Relaxed surfaces of Rb2WO8 (P21/c)

Miller indices refer to the conventional cell with roughly a = 6.8 Å, b = 8.5 Å, c = 13.1 Å, beta = 116.5°. A slab's termination, or an adsorbate's site, needn't be the most stable one. Unless it was free, the lattice is the bulk crystal's, which may come from another functional.

A (001) slab (32 O, 8 Rb and 4 W atoms), relaxed in r2SCAN+rVV10:
44
Lattice="6.8509 0 0 0 8.459 0 0 0 27.2777" pbc="T T F"
Rb 5.328 0.329 8.163
O 2.47 0.371 8.35
O 2.787 3.162 8.409
O 0.373 2.15 9.014
O 3.908 2.639 9.225
O 2.994 0.03 9.703
W 2.181 1.814 9.67
Rb 2.146 5.722 9.769
O 5.375 6.485 9.783
O 0.401 1.062 10.033
O 6.018 5.281 10.35
O 1.842 3.151 11.09
O 2.621 1.988 11.578
O 0.602 7.295 11.561
O 4.841 8.424 11.634
Rb 5.676 2.705 11.706
W 5.615 6.631 11.723
O 3.791 5.928 12.027
O 0.479 6.237 12.6
O 4.81 5.309 12.916
O 5.261 8.075 13.01
Rb 2.504 8.269 13.45
Rb 2.428 4.04 13.827
O 6.521 3.846 14.267
O 0.122 1.08 14.361
O 4.452 2.008 14.678
O 1.14 1.699 15.251
W 6.168 2.401 15.555
O 0.09 4.195 15.644
Rb 6.106 6.934 15.572
O 4.33 3.065 15.716
O 2.311 6.218 15.699
O 3.09 7.38 16.188
O 5.765 1.052 16.928
O 4.531 5.292 17.244
Rb 2.786 1.492 17.509
O 6.408 2.256 17.495
O 1.938 4.259 17.575
W 2.75 6.043 17.608
O 1.024 6.868 18.053
O 4.559 6.379 18.264
O 2.462 4.6 18.927
O 2.144 7.392 18.869
Rb 6.455 4.558 19.115

A (011) slab (64 O, 16 Rb and 8 W atoms), relaxed in r2SCAN+rVV10 with the first 44 atoms held:
88
Lattice="6.8509 0 0 -1.0041 14.4821 0 0 0 30.4802" pbc="T T F"
O 0.412 1.548 12.261
O 3.84 13.872 12.306
O 0.916 6.69 12.389
O 0.534 3.009 12.511
W 2.246 2.068 12.72
O 4.253 12.544 12.815
O 1.46 9.341 12.886
O 4.066 2.71 13.122
O 3.054 3.802 13.109
O 3.515 7.404 13.258
Rb 5.017 9.819 13.321
Rb 1.498 12.304 13.252
O 1.329 5.786 13.486
Rb 5.425 5.295 13.575
W 1.682 7.674 13.896
O 2.468 0.58 13.98
O 2.101 9.58 14.203
Rb 5.761 0.841 14.571
O 1.827 1.753 14.625
O -0.138 7.851 14.633
O 3.393 7.177 14.722
O 5.977 12.272 14.816
O 0.874 7.492 15.664
O 0.138 11.913 15.847
O 3.458 12.587 15.758
O 6.028 3.528 15.855
Rb 2.094 4.44 15.909
O 4.75 10.183 16.277
O 5.387 4.701 16.5
W 5.169 12.09 16.584
Rb 1.426 14.468 16.905
O 5.522 13.978 16.995
Rb 5.353 7.459 17.228
Rb 1.834 9.944 17.159
O 3.336 12.36 17.222
O 4.801 1.479 17.372
O 3.789 2.571 17.358
O 5.391 10.422 17.594
O 2.598 7.219 17.665
W 5.609 3.214 17.761
O 0.47 2.273 17.969
O 5.935 13.073 18.092
O 0.592 3.733 18.219
O 3.011 5.892 18.174
O 5.94 7.264 7.95
O 0.184 6.919 8.885
O 4.991 13.17 9
O 3.481 7.453 9.092
Rb 1.083 13.816 9.173
O 4.88 5.157 9.559
O 4.277 14.288 9.662
W 5.287 7.099 9.755
Rb 1.565 9.342 9.975
O 5.608 8.998 10.11
Rb 1.916 5.138 10.295
Rb 5.375 2.536 10.472
O 3.829 11.024 10.517
O 2.776 12.075 10.506
O 3.505 7.328 10.575
O 2.554 2.297 10.772
O 5.669 5.447 10.785
W 4.589 12.774 10.875
O -0.504 11.904 11.039
O 6.098 8.137 11.216
O 2.992 0.972 11.279
O -0.449 13.353 11.378
O 0.449 6.41 19.102
O 4.863 4.309 19.201
O 0.752 11.627 19.264
O 0.504 7.859 19.441
W 2.262 6.989 19.605
O 5.301 2.984 19.708
O 1.182 14.316 19.695
O 3.346 12.436 19.905
Rb 2.48 2.745 20.009
O 4.075 7.689 19.974
O 3.022 8.74 19.963
Rb 5.939 0.143 20.185
O 1.242 10.766 20.37
Rb 5.286 10.421 20.505
W 1.564 12.665 20.726
O 2.574 5.475 20.818
O 2.975 0.124 20.921
Rb 5.768 5.947 21.308
O 3.37 12.311 21.388
O 1.86 6.593 21.481
O -0.184 12.845 21.595
O 0.911 12.5 22.53

A (010) slab (64 O, 16 Rb and 8 W atoms), relaxed in r2SCAN+rVV10:
88
Lattice="6.8509 0 0 -1.0041 11.7549 0 0 0 32.7161" pbc="T T F"
O 0.029 10.657 7.87
Rb 4.44 9.01 8.162
O 0.414 9.299 8.317
O 3.929 3.623 8.966
O 4.943 6.313 8.972
O 2.562 10.863 9.087
O 2.805 4.444 9.468
Rb 1.042 6.797 9.605
W 0.702 10.683 9.7
O 1.436 0.86 9.757
O 6.321 4.174 10.04
O 4.13 6.83 10.108
O 2.427 9.854 10.172
W 4.522 4.901 10.288
O 5.712 10.394 10.354
Rb 5.003 1.092 10.568
O 2.024 0.344 11.023
O -0.14 9.529 11.041
O 6.282 5.178 11.137
O 4.177 3.6 11.737
Rb 1.43 3.118 11.839
O 3.654 4.95 12.046
O 1.975 6.865 12.225
Rb 4.339 8.622 12.359
O 1.587 8.235 12.624
O 3.745 11.381 13.139
O 5.935 2.191 13.164
O 6.239 6.799 13.351
Rb 0.791 10.707 13.708
O 0.111 1.303 13.773
W 1.222 6.904 14.03
O 3.428 1.86 14.122
O 1.411 4.954 14.122
O 4.396 10.818 14.348
O -0.474 7.812 14.43
W 5.152 1.003 14.503
Rb 4.746 4.792 14.678
O 3.05 7.148 14.724
O 3.326 0.826 15.186
O 0.782 5.509 15.35
O 2.055 8.039 15.381
O 5.511 2.302 15.924
Rb 1.416 2.756 16.14
O 5.932 0.932 16.295
O -0.085 10.823 16.421
Rb 4.43 8.999 16.576
O 0.336 9.453 16.792
O 3.792 3.716 17.335
O 5.065 6.246 17.366
O 2.521 10.929 17.53
O 2.797 4.607 17.992
Rb 1.101 6.962 18.038
W 0.695 10.752 18.213
O 6.321 3.943 18.287
O 1.451 0.937 18.368
O 4.436 6.801 18.594
O 2.419 9.895 18.594
W 4.625 4.851 18.686
O 5.736 10.451 18.943
Rb 5.056 1.047 19.008
O -0.392 4.956 19.365
O 2.102 0.374 19.577
O -0.088 9.564 19.552
O 4.26 3.52 20.093
Rb 1.508 3.133 20.357
O 3.872 4.89 20.491
O 2.193 6.805 20.67
Rb 4.416 8.637 20.877
O 1.669 8.154 20.98
O -0.435 6.577 21.579
O 5.987 2.226 21.675
O 3.823 11.411 21.693
Rb 0.844 10.663 22.148
O 0.135 1.36 22.362
W 1.325 6.854 22.428
O 3.42 1.901 22.544
O 1.717 4.925 22.608
O -0.474 7.581 22.676
W 5.145 1.072 23.016
O 4.411 10.895 22.959
Rb 4.804 4.958 23.111
O 3.042 7.311 23.248
O 3.284 0.892 23.629
O 0.904 5.442 23.744
O 1.917 8.132 23.75
O 5.432 2.456 24.399
Rb 1.407 2.745 24.554
O 5.818 1.098 24.846

A (012) slab (96 O, 24 Rb and 12 W atoms), relaxed in r2SCAN+rVV10 with the first 52 atoms held:
132
Lattice="6.8509 0 0 -1.0041 20.6009 0 0 0 30.3184" pbc="T T F"
O 5.391 15.188 12.372
Rb 2.502 1.861 12.478
O 1.827 6.024 12.462
Rb 5.761 5.147 12.715
Rb 2.094 8.986 12.777
O 6.028 8.108 13.03
Rb 5.353 12.272 13.014
O 1.46 19.546 13.12
O 5.387 9.429 13.247
Rb 5.017 20.142 13.371
O 2.598 12.191 13.506
O 0.916 16.881 13.534
O 0.13 2.351 13.963
O 3.515 17.843 14.116
O 2.101 20.21 14.282
O 3.011 11.109 14.429
W 1.682 18.311 14.628
O 4.462 2.962 14.746
O 3.789 7.707 14.766
W 5.609 8.447 14.931
O 0.534 13.451 14.877
O 1.329 16.394 14.87
O 1.142 2.356 15.054
O 4.801 6.682 15.142
O 0.412 11.99 15.128
Rb 5.425 15.961 15.118
Rb 2.43 5.119 15.201
O 0.592 9.089 15.191
O 3.054 14.398 15.176
O -0.138 18.723 15.264
O 6.526 4.686 15.448
O 0.47 7.629 15.442
W 2.246 12.633 15.387
O 4.066 13.373 15.552
O 3.393 18.117 15.572
W 6.173 2.769 15.691
O 4.844 9.97 15.89
O 5.754 0.869 16.037
O 4.34 3.236 16.202
O 0.874 18.728 16.356
O 0.088 4.199 16.784
O 5.257 8.888 16.812
Rb 2.838 0.938 16.947
O 2.468 11.651 17.071
O 6.395 1.534 17.198
Rb 2.502 8.807 17.304
O 1.827 12.971 17.288
Rb 5.761 12.094 17.542
Rb 2.094 15.933 17.603
Rb 5.353 19.219 17.841
O 2.464 5.892 17.947
O 6.028 15.055 17.857
O 5.973 1.283 8.144
Rb 2.031 2.009 8.11
O 1.411 12.49 8.238
O 5.269 2.561 8.406
Rb 5.344 5.343 8.398
O 2.521 5.261 8.645
O 0.967 9.845 8.68
Rb 5.125 13.27 8.82
O 5.656 16.061 9.101
O 3.554 10.87 9.208
O 2.036 13.197 9.382
O 2.958 4.181 9.57
W 1.709 11.302 9.746
O 3.721 0.76 9.896
W 5.544 1.508 10.049
O 1.351 9.389 10.033
O 0.494 6.518 10.101
O -0.089 15.938 10.079
O 3.267 16.647 10.157
O 3.749 20.349 10.248
O 0.515 2.194 10.348
O 0.395 5.05 10.335
O 3.068 7.456 10.349
Rb 5.455 9.037 10.335
O -0.111 11.682 10.443
Rb 1.38 18.669 10.405
O 0.438 0.717 10.504
W 2.228 5.713 10.553
O 4.065 6.406 10.709
O 3.455 11.173 10.663
O 5.452 18.362 10.681
W 5.056 16.464 10.907
O 4.793 3.012 11.054
O 4.632 14.544 11.28
O 0.924 11.704 11.506
O 3.283 16.92 11.621
O 5.228 1.917 11.95
Rb 1.711 14.596 11.982
O 5.96 17.835 11.978
O 2.477 4.713 12.218
O 5.378 16.367 18.1
O 1.895 3.245 18.34
Rb 6.144 6.484 18.336
O 2.627 19.162 18.369
O 4.572 4.16 18.698
O 0.08 9.375 18.812
O 3.223 6.535 19.039
O 3.062 18.068 19.264
W 2.799 4.616 19.412
O 2.403 2.717 19.637
O 3.79 14.674 19.609
O 4.4 9.907 19.656
W 5.627 15.367 19.766
O 0.566 20.362 19.814
Rb 6.475 2.41 19.913
O 1.115 9.397 19.875
Rb 2.399 12.043 19.983
O 4.787 13.623 19.969
O 0.609 16.03 19.983
O 0.489 18.886 19.97
O 4.106 0.731 20.071
O 4.588 4.433 20.161
O 1.093 5.142 20.239
O 0.51 14.562 20.218
O -0.347 11.69 20.286
W 2.311 19.571 20.27
O 4.134 20.32 20.422
W 6.146 9.778 20.572
O 4.897 16.899 20.748
O 5.819 7.883 20.936
O 4.301 10.209 21.111
O 2.199 5.019 21.217
Rb 2.73 7.81 21.499
O 0.037 11.234 21.638
O 5.334 15.819 21.673
Rb 2.511 15.737 21.921
O 2.586 18.519 21.912
O -0.407 8.589 22.08
Rb 5.824 19.07 22.208
O 1.882 19.796 22.174

A (010) slab (96 O, 24 Rb and 12 W atoms), relaxed in r2SCAN+rVV10 with the first 50 atoms held:
132
Lattice="6.8509 0 0 -1.0041 11.7549 0 0 0 41.1751" pbc="T T F"
O 5.522 2.3 15.945
Rb 1.426 2.75 16.159
O 5.935 0.925 16.307
O -0.088 10.83 16.409
Rb 4.421 9.005 16.557
O 0.325 9.455 16.771
O 3.797 3.69 17.41
O 5.024 6.239 17.376
O 2.511 10.902 17.531
O 2.785 4.583 18.037
Rb 1.089 6.947 17.952
W 0.678 10.748 18.207
O 1.46 0.936 18.361
O 6.317 3.984 18.358
O 4.383 6.814 18.585
O 2.389 9.862 18.587
W 4.605 4.87 18.739
O 5.709 10.461 18.909
Rb 5.017 1.07 18.994
O -0.412 5.024 19.414
O -0.13 9.567 19.536
O 2.101 0.361 19.57
O 4.253 3.578 20.175
Rb 1.498 3.127 20.389
O 3.84 4.953 20.537
O 2.007 6.802 20.638
Rb 4.349 8.628 20.786
O 1.594 8.177 21
O 5.977 2.188 21.639
O 3.746 11.394 21.606
O 6.259 6.731 21.761
Rb 0.83 10.685 22.181
O 0.138 1.294 22.266
W 1.242 6.885 22.436
O 3.458 1.893 22.588
O 1.464 4.941 22.591
O -0.47 7.77 22.817
O 4.387 10.819 22.814
W 5.169 1.007 22.968
O 3.062 7.171 23.138
Rb 4.757 4.808 23.223
O 3.336 0.853 23.644
O 0.823 5.516 23.799
O 2.05 8.065 23.765
O 5.522 2.3 24.404
Rb 1.426 2.75 24.618
O 5.935 0.925 24.766
O -0.088 10.83 24.868
Rb 4.421 9.005 25.016
O 0.325 9.455 25.23
O 0.039 10.659 7.879
Rb 4.447 9.007 8.178
O 0.417 9.299 8.327
O 3.929 3.616 8.98
O 4.95 6.303 8.974
O 2.57 10.856 9.101
O 2.81 4.441 9.487
Rb 1.05 6.788 9.588
W 0.708 10.682 9.71
O 1.449 0.86 9.767
O 6.328 4.16 10.036
O 4.146 6.824 10.114
O 2.43 9.845 10.184
W 4.534 4.894 10.296
O 5.716 10.402 10.362
Rb 5.01 1.094 10.58
O 2.033 0.342 11.033
O 6.301 5.168 11.13
O -0.141 9.532 11.051
O 4.194 3.597 11.748
Rb 1.444 3.115 11.844
O 3.676 4.948 12.06
O 1.977 6.848 12.207
Rb 4.341 8.62 12.361
O 1.58 8.218 12.597
O 3.75 11.395 13.142
O 5.953 2.199 13.181
O 6.238 6.771 13.342
Rb 0.809 10.702 13.715
O 0.124 1.305 13.791
W 1.224 6.894 14.01
O 3.442 1.875 14.134
O 1.433 4.947 14.12
O 4.398 10.823 14.348
O -0.477 7.792 14.415
W 5.162 1.008 14.514
Rb 4.737 4.791 14.714
O 3.051 7.154 14.704
O 3.334 0.835 15.192
O 0.8 5.504 15.344
O 2.051 8.049 15.348
O 3.796 3.706 25.827
O 5.047 6.251 25.832
O 2.513 10.92 25.983
O 2.796 4.601 26.471
Rb 1.11 6.964 26.462
W 0.684 10.747 26.661
O 1.448 0.932 26.827
O 6.324 3.963 26.761
O 2.404 9.88 27.041
O 4.414 6.808 27.055
W 4.623 4.861 27.165
O 5.723 10.45 27.384
Rb 5.038 1.053 27.46
O -0.392 4.984 27.833
O 2.096 0.36 28.033
O -0.106 9.556 27.994
O 4.267 3.537 28.578
Rb 1.506 3.135 28.814
O 3.87 4.907 28.968
O 2.171 6.806 29.115
Rb 4.403 8.639 29.331
O 1.652 8.158 29.427
O -0.454 6.587 30.045
O 5.988 2.223 30.124
O 3.814 11.413 30.142
Rb 0.837 10.661 30.595
O 0.131 1.353 30.813
W 1.313 6.861 30.879
O 3.417 1.91 30.991
O 1.701 4.931 31.061
O -0.481 7.595 31.139
O 4.398 10.895 31.408
W 5.139 1.073 31.465
Rb 4.797 4.967 31.588
O 3.037 7.314 31.688
O 3.277 0.899 32.074
O 0.897 5.452 32.201
O 1.918 8.139 32.195
O 5.43 2.456 32.848
Rb 1.4 2.748 32.998
O 5.808 1.096 33.296
